Relaxed structures from a DFT study of these cases:
- interstitial Cl in AuAl2 (Fm-3m)
- a neutral Al vacancy in AuAl2 (Fm-3m)
- Cl trapped at a vacancy of Al in AuAl2 (Fm-3m)
- a neutral Au vacancy in AuAl2 (Fm-3m)
- Cl trapped at a vacancy of Au in AuAl2 (Fm-3m)
- Cl migration by the interstitial mechanism in AuAl2 (Fm-3m)

They can include metastable forms, forms that only their symmetry keeps from distorting, and reference structures, such as a clean host or a free molecule. Many lattices were held, and may come from another functional. Learned potentials proposed many of the starting structures, and made any amorphous part.

A supercell (64 Al, 32 Au and 1 Cl atoms), relaxed in r2SCAN:
97
Lattice="0 -12.0103 0 -12.0103 0 0 0 0 -12.0103" pbc="T T T"
Al -7.442 -10.477 -10.479
Al -4.547 -10.499 -10.502
Al -10.505 -7.471 -10.505
Al -7.485 -7.485 -10.469
Al -4.522 -7.481 -10.504
Al -1.511 -7.47 -10.52
Al -10.505 -4.539 -10.505
Al -7.485 -4.525 -10.468
Al -4.522 -4.529 -10.504
Al -1.511 -4.541 -10.52
Al -7.442 -1.533 -10.479
Al -4.547 -1.511 -10.502
Al -10.325 -10.296 -10.297
Al -1.74 -10.321 -10.323
Al -10.326 -1.714 -10.299
Al -1.74 -1.69 -10.323
Au -5.986 -8.983 -8.985
Au -0.021 -9.025 -9.028
Au -9.016 -6.005 -8.997
Au -2.998 -6.005 -9.003
Au -5.985 -3.027 -8.985
Au -0.021 -2.985 -9.028
Au -3.047 0 -8.975
Au -8.946 0 -8.931
Al -10.505 -10.503 -7.473
Al -7.485 -10.466 -7.487
Al -4.522 -10.502 -7.484
Al -1.511 -10.517 -7.472
Al -10.522 -7.509 -7.511
Al -7.513 -7.497 -7.5
Al -4.495 -7.494 -7.496
Al -1.494 -7.503 -7.506
Al -10.522 -4.501 -7.512
Al -7.513 -4.513 -7.499
Al -4.495 -4.516 -7.496
Al -1.494 -4.506 -7.506
Al -10.505 -1.507 -7.474
Al -7.485 -1.544 -7.487
Al -4.522 -1.508 -7.484
Al -1.51 -1.493 -7.472
Au -9.017 -8.995 -6.007
Au -2.998 -9.001 -6.007
Au -12.009 -6.005 -6.007
Au -6.007 -6.005 -6.007
Au -9.017 -3.015 -6.007
Au -2.998 -3.009 -6.007
Au -12.007 0 -6.007
Au -6.032 0 -6.008
Al -10.505 -10.503 -4.542
Al -7.485 -10.466 -4.528
Al -4.522 -10.501 -4.531
Al -1.511 -10.517 -4.542
Al -10.523 -7.509 -4.503
Al -7.513 -7.497 -4.515
Al -4.495 -7.494 -4.518
Al -1.494 -7.503 -4.509
Al -10.523 -4.501 -4.503
Al -7.514 -4.513 -4.515
Al -4.495 -4.516 -4.518
Al -1.494 -4.507 -4.509
Al -10.505 -1.507 -4.542
Al -7.485 -1.543 -4.528
Al -4.522 -1.509 -4.532
Al -1.511 -1.493 -4.542
Au -8.946 0 -3.083
Au -5.986 -8.983 -3.029
Au -0.022 -9.025 -2.987
Au -9.017 -6.005 -3.018
Au -2.998 -6.005 -3.011
Au -5.986 -3.027 -3.03
Au -0.021 -2.985 -2.987
Au -3.049 0 -3.042
Al -10.326 -10.295 -1.718
Al -1.739 -10.322 -1.69
Al -10.326 -1.715 -1.716
Al -1.739 -1.688 -1.69
Al -7.441 -10.477 -1.535
Al -4.546 -10.499 -1.513
Al -10.505 -7.471 -1.51
Al -7.485 -7.485 -1.546
Al -4.522 -7.481 -1.511
Al -1.511 -7.47 -1.495
Al -10.505 -4.539 -1.51
Al -7.485 -4.526 -1.546
Al -4.522 -4.529 -1.511
Al -1.511 -4.54 -1.495
Al -7.442 -1.533 -1.536
Al -4.547 -1.511 -1.514
Cl -0.867 -12.006 -0.01
Au -3.048 -8.971 -0.002
Au -8.946 -8.929 -0.002
Au -12.007 -6.005 -0.002
Au -6.033 -6.005 -0.002
Au -8.945 -3.082 -0.002
Au -3.048 -3.039 -0.003
Au -9.682 0.001 -0.003
Au -5.996 0 -0.002

A supercell (64 Al, 32 Au and 1 Cl atoms), relaxed in r2SCAN:
97
Lattice="0 -12.0103 0 -12.0103 0 0 0 0 -12.0103" pbc="T T T"
Au -6.001 -12.005 -12.009
Cl -10.16 -11.172 -11.999
Au -2.996 -9.021 -12.009
Au -0.024 -5.972 -12.009
Au -9.038 -2.987 -12.009
Au -3.039 -3.033 -12.009
Al -7.346 -10.465 -10.467
Al -4.468 -10.505 -10.479
Al -1.529 -10.549 -10.496
Al -4.468 -7.51 -10.505
Al -1.512 -7.504 -10.515
Al -10.509 -7.379 -10.514
Al -10.515 -4.496 -10.476
Al -7.516 -4.47 -10.512
Al -4.514 -4.51 -10.493
Al -1.519 -4.512 -10.5
Al -7.523 -1.492 -10.503
Al -4.522 -1.504 -10.51
Al -7.37 -7.396 -10.354
Al -10.546 -1.614 -10.417
Al -1.614 -1.628 -10.377
Al -10.024 -10.017 -10.061
Au -0.012 -9.002 -9.038
Au -8.997 -5.977 -8.973
Au -2.997 -6.006 -9.005
Au -6.011 -2.993 -9.014
Au -8.975 -0.007 -8.956
Au -3.023 -0.015 -8.974
Au -5.936 -8.99 -8.945
Au -0.024 -3.053 -8.934
Al -7.464 -10.497 -7.476
Al -4.465 -10.504 -7.473
Al -1.496 -10.508 -7.522
Al -10.502 -7.502 -7.503
Al -7.494 -7.502 -7.477
Al -4.461 -7.491 -7.473
Al -1.486 -7.512 -7.519
Al -10.496 -4.507 -7.472
Al -7.491 -4.486 -7.497
Al -4.514 -4.51 -7.52
Al -1.528 -4.538 -7.472
Al -10.502 -1.507 -7.491
Al -7.486 -1.507 -7.487
Al -4.513 -1.522 -7.499
Al -1.528 -1.523 -7.469
Al -10.537 -10.534 -7.434
Au -9.01 -9.011 -6.004
Au -2.949 -9.007 -6.003
Au -12.005 -6.024 -6.003
Au -5.995 -5.995 -6.004
Au -8.997 -2.992 -6.004
Au -3.032 -3.028 -6.003
Au -5.976 -0.002 -6.003
Au -0.026 -0.019 -6.003
Al -10.536 -10.533 -4.571
Al -7.466 -10.498 -4.529
Al -4.465 -10.505 -4.533
Al -1.496 -10.508 -4.484
Al -10.502 -7.503 -4.503
Al -7.494 -7.502 -4.53
Al -4.462 -7.491 -4.533
Al -1.486 -7.512 -4.487
Al -10.496 -4.507 -4.535
Al -7.491 -4.486 -4.51
Al -4.514 -4.509 -4.487
Al -1.528 -4.538 -4.534
Al -10.502 -1.507 -4.516
Al -7.488 -1.505 -4.518
Al -4.514 -1.521 -4.508
Al -1.528 -1.523 -4.537
Au -5.936 -8.991 -3.062
Au -0.024 -3.054 -3.073
Au -0.012 -9.002 -2.968
Au -8.997 -5.978 -3.034
Au -2.997 -6.005 -3.002
Au -6.012 -2.993 -2.994
Au -8.977 -0.006 -3.048
Au -3.023 -0.016 -3.032
Al -10.034 -10.027 -1.936
Al -7.37 -7.397 -1.654
Al -10.549 -1.613 -1.59
Al -1.614 -1.628 -1.63
Al -7.348 -10.466 -1.54
Al -4.469 -10.505 -1.528
Al -1.529 -10.548 -1.511
Al -4.468 -7.511 -1.503
Al -1.513 -7.504 -1.492
Al -10.508 -7.38 -1.494
Al -10.515 -4.496 -1.531
Al -7.517 -4.47 -1.495
Al -4.514 -4.509 -1.515
Al -1.519 -4.512 -1.508
Al -7.523 -1.492 -1.504
Al -4.522 -1.504 -1.497
Au -8.756 -8.696 0.001
Au -5.995 -5.998 0.001
Au -0.328 -0.32 0.001

A supercell (64 Al, 32 Au and 1 Cl atoms), relaxed in r2SCAN:
97
Lattice="0 -12.0103 0 -12.0103 0 0 0 0 -12.0103" pbc="T T T"
Au -2.994 -9.008 -11.978
Au -6.005 -0.01 -11.974
Al -10.568 -7.562 -10.576
Al -7.467 -4.453 -10.57
Al -10.655 -4.359 -10.63
Al -10.517 -10.533 -10.535
Al -7.511 -10.502 -10.509
Al -4.515 -10.498 -10.494
Al -1.508 -10.527 -10.517
Al -7.527 -7.492 -10.536
Al -4.51 -7.502 -10.511
Al -1.492 -7.5 -10.516
Al -4.484 -4.5 -10.534
Al -1.521 -4.486 -10.532
Al -10.529 -1.481 -10.533
Al -7.514 -1.513 -10.515
Al -4.49 -1.501 -10.514
Al -1.535 -1.47 -10.538
Au -9.203 -5.835 -9.327
Au -3.014 -12.002 -9.003
Au -6.019 -8.992 -9.02
Au -0.005 -9.043 -9.025
Au -2.979 -5.985 -9.034
Au -5.975 -3.006 -9.025
Au -0.068 -2.934 -9.03
Au -9.03 -0.023 -9.035
Al -10.609 -4.404 -7.567
Al -7.542 -10.634 -7.538
Al -10.516 -10.54 -7.503
Al -4.494 -10.52 -7.501
Al -1.496 -10.522 -7.497
Al -10.655 -7.571 -7.489
Al -4.375 -7.475 -7.536
Al -1.515 -7.518 -7.518
Al -4.469 -4.497 -7.504
Al -1.507 -4.478 -7.509
Al -7.432 -4.34 -7.47
Al -10.534 -1.496 -7.507
Al -7.499 -1.482 -7.518
Al -4.496 -1.509 -7.497
Al -1.524 -1.478 -7.498
Cl -8.411 -6.531 -7.038
Al -6.853 -8.158 -6.843
Au -2.987 -9.023 -6
Au -12.002 -6.002 -6.025
Au -9.011 -3.008 -6.02
Au -2.994 -2.992 -5.999
Au -5.994 -0.013 -6.002
Au -0.008 -0.009 -5.998
Au -9.034 -9.197 -5.875
Au -5.794 -5.977 -5.856
Al -4.486 -10.53 -4.488
Al -1.507 -10.515 -4.491
Al -10.522 -7.541 -4.483
Al -1.48 -7.503 -4.502
Al -10.506 -4.507 -4.517
Al -7.468 -4.484 -4.469
Al -1.48 -4.512 -4.514
Al -10.502 -1.521 -4.512
Al -7.511 -1.518 -4.498
Al -4.5 -1.492 -4.491
Al -1.495 -1.507 -4.491
Al -10.587 -10.582 -4.425
Al -7.432 -10.58 -4.414
Al -4.431 -7.597 -4.407
Al -4.427 -4.411 -4.415
Al -7.462 -7.557 -4.288
Au -0.016 -9.008 -2.986
Au -9.007 -6.005 -3.006
Au -2.991 -6.007 -2.992
Au -12.004 -3.012 -3.015
Au -6.004 -2.979 -2.978
Au -9.008 -0.016 -2.987
Au -2.995 -0.008 -2.993
Au -5.958 -9.062 -2.914
Al -10.518 -10.516 -1.499
Al -7.504 -10.537 -1.462
Al -1.512 -10.506 -1.496
Al -10.521 -7.505 -1.506
Al -7.489 -7.527 -1.456
Al -4.482 -7.51 -1.463
Al -1.511 -7.514 -1.493
Al -10.506 -4.508 -1.529
Al -7.508 -4.49 -1.502
Al -4.5 -4.497 -1.496
Al -1.5 -4.492 -1.514
Al -10.525 -1.506 -1.514
Al -7.499 -1.491 -1.488
Al -4.504 -1.488 -1.491
Al -1.497 -1.51 -1.515
Al -4.473 -10.542 -1.448
Au -9.018 -9.024 -0.013
Au -5.995 -5.998 -0.011
Au -0.02 -6.001 -0.026
Au -9.015 -2.983 -0.025
Au -3.003 -2.994 -0.017
Au -0.014 -0.001 -0.019

A supercell (64 Al, 32 Au and 1 Cl atoms), relaxed in r2SCAN:
97
Lattice="0 -12.0103 0 -12.0103 0 0 0 0 -12.0103" pbc="T T T"
Au -12.008 -11.998 -12
Au -5.972 -6.002 -11.987
Au -3.016 -2.988 -12.009
Al -7.996 -6.994 -11.012
Al -10.659 -4.388 -10.666
Al -7.466 -10.595 -10.565
Al -4.434 -10.594 -10.622
Al -10.69 -7.471 -10.591
Al -10.496 -10.496 -10.517
Al -1.487 -10.503 -10.502
Al -4.479 -7.545 -10.506
Al -1.54 -7.498 -10.541
Al -4.493 -4.494 -10.501
Al -1.533 -4.488 -10.518
Al -7.484 -4.378 -10.513
Al -10.504 -1.467 -10.504
Al -7.501 -1.494 -10.53
Al -4.5 -1.5 -10.507
Al -1.499 -1.497 -10.513
Au -9.263 -5.707 -9.078
Au -8.989 -12.001 -9.008
Au -12.003 -8.988 -9.006
Cl -8.067 -8.073 -9.025
Au -2.986 -5.992 -9.015
Au -5.993 -2.983 -8.997
Au -0.007 -2.99 -9.007
Au -2.99 -0.007 -9.007
Au -5.71 -9.262 -8.93
Al -10.497 -10.494 -7.498
Al -1.468 -10.502 -7.51
Al -10.593 -7.463 -7.451
Al -4.383 -7.484 -7.499
Al -1.495 -7.501 -7.483
Al -7.546 -4.478 -7.507
Al -4.494 -4.491 -7.512
Al -1.501 -4.498 -7.506
Al -10.502 -1.485 -7.512
Al -7.5 -1.536 -7.473
Al -4.489 -1.531 -7.495
Al -1.497 -1.498 -7.501
Al -7.471 -10.682 -7.422
Al -10.595 -4.432 -7.389
Al -4.388 -10.657 -7.349
Al -7.017 -7.97 -7.022
Au -11.998 -12.007 -6.015
Au -2.978 -9.016 -5.981
Au -6.003 -5.969 -6.027
Au -9.02 -2.984 -5.974
Au -2.99 -3.013 -6.005
Au -9.017 -9.036 -5.947
Au -0.042 -5.99 -5.947
Au -5.981 -0.078 -5.931
Al -7.494 -10.553 -4.468
Al -10.521 -10.525 -4.486
Al -4.487 -10.525 -4.475
Al -1.488 -10.525 -4.504
Al -10.517 -7.51 -4.495
Al -4.499 -7.507 -4.509
Al -1.515 -7.511 -4.479
Al -10.527 -4.486 -4.477
Al -7.512 -4.502 -4.512
Al -4.509 -4.505 -4.514
Al -1.524 -4.487 -4.472
Al -10.525 -1.49 -4.494
Al -7.509 -1.531 -4.465
Al -4.477 -1.549 -4.47
Al -1.494 -1.498 -4.518
Al -7.53 -7.474 -4.42
Au -5.987 -9.02 -3.01
Au -0.013 -9.014 -3.011
Au -9.02 -5.987 -2.996
Au -3.037 -6.005 -3.009
Au -6.006 -3.035 -2.995
Au -0.016 -2.981 -2.998
Au -9.015 -0.01 -2.994
Au -2.982 -0.015 -3.006
Al -7.475 -7.531 -1.587
Al -10.529 -10.522 -1.522
Al -7.512 -10.515 -1.511
Al -4.487 -10.526 -1.527
Al -1.492 -10.524 -1.51
Al -10.558 -7.49 -1.54
Al -4.504 -7.511 -1.492
Al -1.534 -7.509 -1.539
Al -10.526 -4.487 -1.53
Al -7.508 -4.497 -1.496
Al -4.507 -4.508 -1.49
Al -1.551 -4.475 -1.534
Al -10.525 -1.487 -1.5
Al -7.513 -1.512 -1.525
Al -4.488 -1.523 -1.531
Al -1.499 -1.494 -1.486
Au -9.043 -9.016 -0.064
Au -0.082 -5.979 -0.074
Au -5.991 -0.04 -0.057
Au -2.986 -9.02 -0.03
Au -9.018 -2.977 -0.023

A supercell (63 Al, 32 Au and 1 Cl atoms), relaxed in r2SCAN:
96
Lattice="0 -12.0103 0 -12.0103 0 0 0 0 -12.0103" pbc="T T T"
Au -6.009 -11.987 -12.004
Au -3.01 -8.987 -12.004
Au -11.986 -6.01 -12.004
Au -8.986 -3.011 -12.004
Au -11.915 -11.916 -11.933
Au -3.082 -3.083 -11.932
Al -10.456 -10.457 -10.473
Al -7.497 -10.495 -10.511
Al -4.515 -10.482 -10.499
Al -1.516 -10.488 -10.505
Al -10.493 -7.498 -10.511
Al -7.498 -7.5 -10.517
Al -4.503 -7.501 -10.511
Al -1.493 -7.499 -10.507
Al -10.481 -4.516 -10.499
Al -7.499 -4.504 -10.511
Al -4.542 -4.543 -10.472
Al -1.469 -4.51 -10.505
Al -10.487 -1.518 -10.505
Al -7.498 -1.494 -10.507
Al -4.509 -1.47 -10.505
Al -1.493 -1.494 -10.41
Au -9.001 -12.006 -9.019
Au -3.01 -11.987 -9.004
Au -12.005 -9.003 -9.019
Au -6.004 -8.994 -9.01
Au -8.993 -6.005 -9.01
Au -2.992 -5.997 -9.019
Au -11.986 -3.011 -9.004
Au -5.995 -2.993 -9.019
Al -10.493 -10.494 -7.515
Al -7.498 -10.501 -7.516
Al -4.503 -10.495 -7.516
Al -1.493 -10.49 -7.516
Al -10.5 -7.499 -7.516
Al -7.498 -7.499 -7.516
Al -4.496 -7.5 -7.515
Al -1.493 -7.5 -7.515
Al -10.493 -4.505 -7.516
Al -7.498 -4.498 -7.515
Al -4.503 -4.505 -7.515
Al -1.493 -4.509 -7.516
Al -10.489 -1.494 -7.515
Al -7.498 -1.494 -7.515
Al -4.507 -1.494 -7.516
Al -1.493 -1.494 -7.516
Au -11.986 -11.987 -6.027
Au -5.995 -12.006 -6.012
Au -8.992 -8.993 -6.022
Au -2.992 -9.003 -6.012
Au -12.005 -5.997 -6.012
Au -6.004 -6.005 -6.021
Au -9.002 -2.993 -6.012
Au -3.01 -3.011 -6.028
Al -4.541 -10.457 -4.558
Al -10.456 -4.543 -4.558
Al -1.493 -1.495 -4.623
Al -10.481 -10.482 -4.533
Al -7.499 -10.495 -4.521
Al -1.469 -10.489 -4.526
Al -10.493 -7.501 -4.521
Al -7.498 -7.499 -4.514
Al -4.503 -7.498 -4.52
Al -1.493 -7.5 -4.525
Al -7.497 -4.504 -4.52
Al -4.515 -4.516 -4.533
Al -1.516 -4.51 -4.527
Al -10.488 -1.47 -4.526
Al -7.498 -1.495 -4.525
Al -4.508 -1.518 -4.527
Au -3.081 -11.917 -3.098
Au -11.916 -3.082 -3.098
Au -8.987 -11.987 -3.027
Au -11.986 -8.988 -3.028
Au -5.995 -9.003 -3.009
Au -9.002 -5.996 -3.009
Au -3.01 -6.01 -3.028
Au -6.009 -3.011 -3.028
Al -10.487 -10.489 -1.534
Al -7.498 -10.49 -1.51
Al -4.508 -10.489 -1.487
Al -1.493 -10.393 -1.51
Al -10.489 -7.5 -1.51
Al -7.498 -7.5 -1.51
Al -4.507 -7.499 -1.511
Al -1.493 -7.499 -1.511
Al -1.493 -4.604 -1.51
Al -10.487 -4.509 -1.487
Al -7.498 -4.509 -1.511
Al -4.509 -4.51 -1.534
Al -10.392 -1.494 -1.51
Al -7.497 -1.494 -1.511
Al -4.603 -1.494 -1.511
Cl -1.494 -1.495 -1.508
Au -9.002 -9.003 -0.011
Au -5.995 -5.996 -0.012

A supercell (64 Al, 31 Au and 1 Cl atoms), relaxed in r2SCAN:
96
Lattice="0 -12.0103 0 -12.0103 0 0 0 0 -12.0103" pbc="T T T"
Al -7.468 -10.505 -10.505
Al -4.544 -10.505 -10.504
Al -10.504 -7.466 -10.505
Al -7.503 -7.506 -10.509
Al -4.507 -7.508 -10.508
Al -1.508 -7.468 -10.504
Al -10.504 -4.544 -10.506
Al -7.5 -4.515 -10.513
Al -4.511 -4.513 -10.512
Al -1.508 -4.545 -10.505
Al -7.469 -1.509 -10.507
Al -4.546 -1.51 -10.507
Al -10.332 -10.329 -10.331
Al -1.675 -10.334 -10.334
Al -10.326 -1.689 -10.326
Al -1.689 -1.692 -10.323
Au -6.006 -9.005 -9.002
Au -0.001 -9.017 -9.017
Au -9.002 -6.006 -9.003
Au -3.011 -6.007 -9.002
Au -6.007 -3.012 -9.004
Au -0.001 -3 -9.013
Au -9.018 -0.001 -9.018
Au -2.993 -0.001 -9.019
Al -10.505 -10.506 -7.467
Al -7.504 -10.512 -7.505
Al -4.507 -10.51 -7.506
Al -1.508 -10.505 -7.468
Al -10.505 -7.508 -7.507
Al -7.504 -7.508 -7.506
Al -4.508 -7.507 -7.505
Al -1.507 -7.508 -7.507
Al -10.51 -4.512 -7.503
Al -7.506 -4.509 -7.506
Al -4.506 -4.51 -7.507
Al -1.502 -4.512 -7.503
Al -10.506 -1.508 -7.465
Al -7.505 -1.504 -7.506
Al -4.506 -1.506 -7.507
Al -1.506 -1.509 -7.465
Au -9.001 -9.005 -6.006
Au -3.01 -9.005 -6.006
Au -6.007 -6.006 -6.006
Au -0.001 -6.018 -6.014
Au -9.003 -3.01 -6.005
Au -3.01 -3.011 -6.005
Au -6.003 -0.004 -6.014
Au -0.001 -0.002 -6.005
Al -10.504 -10.507 -4.544
Al -7.501 -10.515 -4.512
Al -4.509 -10.514 -4.511
Al -1.508 -10.506 -4.544
Al -10.509 -7.506 -4.51
Al -7.506 -7.508 -4.508
Al -4.507 -7.508 -4.509
Al -1.503 -7.506 -4.51
Al -10.512 -4.517 -4.516
Al -7.506 -4.508 -4.507
Al -4.507 -4.508 -4.507
Al -1.5 -4.517 -4.516
Al -10.506 -1.51 -4.536
Al -7.501 -1.501 -4.512
Al -4.509 -1.503 -4.51
Al -1.506 -1.51 -4.539
Au -6.006 -9.005 -3.012
Au -0.001 -9.015 -2.997
Au -9.003 -6.005 -3.01
Au -3.01 -6.005 -3.011
Au -6.007 -3.01 -3.009
Au -0.001 -3.01 -3.008
Au -9.012 -0.003 -3
Au -2.997 -0.003 -2.997
Al -10.324 -10.324 -1.688
Al -1.688 -10.322 -1.688
Al -10.348 -1.671 -1.668
Al -1.67 -1.678 -1.675
Al -7.468 -10.508 -1.509
Al -4.546 -10.507 -1.509
Al -10.506 -7.464 -1.508
Al -7.504 -7.506 -1.505
Al -4.507 -7.508 -1.506
Al -1.506 -7.465 -1.508
Al -10.505 -4.537 -1.508
Al -7.5 -4.514 -1.501
Al -4.511 -4.513 -1.502
Al -1.506 -4.54 -1.509
Al -7.475 -1.508 -1.507
Al -4.542 -1.508 -1.507
Cl -11.954 -0.24 -0.191
Au -9.016 -9.016 -0.001
Au -2.994 -9.018 0
Au -6.003 -6.017 -0.003
Au -0.001 -6.005 -0.001
Au -9.009 -3.003 -0.002
Au -3 -3.001 -0.002
Au -6.006 -0.002 -0.001

A supercell (64 Al, 31 Au and 1 Cl atoms), relaxed in r2SCAN:
96
Lattice="0 -12.0103 0 -12.0103 0 0 0 0 -12.0103" pbc="T T T"
Al -10.39 -10.488 -10.493
Al -7.478 -10.497 -10.5
Al -4.558 -10.502 -10.504
Al -10.487 -7.495 -10.507
Al -7.516 -7.5 -10.492
Al -4.535 -7.481 -10.502
Al -1.498 -7.469 -10.519
Al -10.489 -4.517 -10.506
Al -7.516 -4.51 -10.494
Al -4.537 -4.533 -10.5
Al -1.499 -4.54 -10.519
Al -10.385 -1.528 -10.482
Al -7.477 -1.512 -10.5
Al -4.558 -1.51 -10.504
Al -1.743 -10.313 -10.314
Al -1.746 -1.696 -10.316
Au -11.99 -9.057 -9.06
Au -11.993 -2.955 -9.059
Au -6.009 -8.994 -8.996
Au -9.018 -6.005 -8.996
Au -2.995 -6.005 -9.006
Au -6.009 -3.017 -8.995
Au -8.987 0.001 -9.006
Au -3.05 0 -8.969
Al -10.488 -10.504 -7.497
Al -7.517 -10.491 -7.502
Al -4.535 -10.5 -7.482
Al -1.498 -10.517 -7.473
Al -10.525 -7.515 -7.517
Al -7.512 -7.495 -7.497
Al -4.5 -7.505 -7.507
Al -1.483 -7.519 -7.521
Al -10.526 -4.496 -7.517
Al -7.512 -4.515 -7.498
Al -4.5 -4.506 -7.506
Al -1.484 -4.493 -7.52
Al -10.489 -1.507 -7.497
Al -7.517 -1.519 -7.503
Al -4.535 -1.511 -7.482
Al -1.498 -1.494 -7.473
Au -9.018 -8.994 -6.008
Au -2.995 -9.004 -6.008
Au -5.994 -6.005 -6.008
Au -0.008 -6.006 -6.006
Au -9.018 -3.017 -6.008
Au -2.994 -3.007 -6.008
Au -11.987 0 -6.008
Au -6.049 0 -6.009
Al -10.488 -10.504 -4.518
Al -7.516 -10.491 -4.513
Al -4.536 -10.499 -4.534
Al -1.498 -10.517 -4.543
Al -10.525 -7.516 -4.497
Al -7.512 -7.495 -4.518
Al -4.5 -7.504 -4.509
Al -1.484 -7.52 -4.493
Al -10.526 -4.495 -4.497
Al -7.512 -4.516 -4.518
Al -4.5 -4.506 -4.509
Al -1.484 -4.492 -4.494
Al -10.489 -1.506 -4.519
Al -7.516 -1.52 -4.514
Al -4.537 -1.512 -4.534
Al -1.498 -1.494 -4.543
Au -11.991 -9.059 -2.955
Au -6.01 -8.993 -3.02
Au -9.019 -6.005 -3.019
Au -2.994 -6.005 -3.01
Au -11.992 -2.953 -2.956
Au -6.01 -3.018 -3.02
Au -8.986 0.001 -3.011
Au -3.053 0 -3.049
Al -1.746 -10.313 -1.701
Al -1.75 -1.698 -1.701
Al -10.387 -10.486 -1.524
Al -7.478 -10.497 -1.516
Al -4.559 -10.502 -1.511
Al -10.488 -7.496 -1.509
Al -7.516 -7.5 -1.522
Al -4.535 -7.481 -1.513
Al -1.498 -7.47 -1.496
Al -10.489 -4.517 -1.508
Al -7.517 -4.511 -1.521
Al -4.537 -4.533 -1.515
Al -1.498 -4.54 -1.496
Al -10.382 -1.528 -1.533
Al -7.476 -1.513 -1.515
Al -4.559 -1.51 -1.511
Au -8.985 -9.002 -0.002
Au -3.048 -8.968 -0.002
Au -11.987 -6.006 -0.003
Au -6.049 -6.006 -0.003
Au -8.989 -3.006 -0.002
Au -3.054 -3.049 -0.003
Au -6.006 0 -0.002
Cl -0.872 -0.026 -0.007
